Relaxed crystal structures

Ba3AgTaO6 (R-3c), relaxed in r2SCAN:
{"group": "R-3c", "cell": {"a": 10.251, "c": 12.174}, "sites": [["Ba", "18e", 0.3485, 0, 0.25], ["Ag", "6a", 0, 0, 0.25], ["Ta", "6b", 0, 0, 0], ["O", "36f", 0.1701, 0.0192, 0.0944]]}

Sr2Au3TaO6 (P6322), relaxed in r2SCAN:
{"group": "P6_322", "cell": {"a": 6.224, "c": 12.137}, "sites": [["Ta", "2c", "1/3", "2/3", 0.25], ["Sr", "2b", 0, 0, 0.25], ["Sr", "2d", "1/3", "2/3", 0.75], ["Au", "6g", 0.3641, 0, 0], ["O", "12i", 0.3319, 0.9384, 0.1634]]}

Ag3Mg2TaO6 (P6322), relaxed in r2SCAN:
{"group": "P6_322", "cell": {"a": 5.346, "c": 12.47}, "sites": [["Ta", "2c", "1/3", "2/3", 0.25], ["Mg", "2b", 0, 0, 0.25], ["Mg", "2d", "1/3", "2/3", 0.75], ["Ag", "6g", 0.3323, 0, 0], ["O", "12i", 0.3329, 0.9855, 0.1672]]}

Ca2Ag3TaO6 (C2/m), relaxed in r2SCAN:
{"group": "C2/m", "cell": {"a": 5.827, "b": 10.102, "c": 6.545, "beta": 107.57}, "sites": [["Ta", "2a", 0, 0, 0], ["Ca", "4g", 0, 0.3333, 0], ["Ag", "2d", 0, 0.5, 0.5], ["Ag", "4h", 0, 0.1521, 0.5], ["O", "4i", 0.3476, 0, 0.1711], ["O", "8j", 0.9127, 0.1453, 0.17]]}
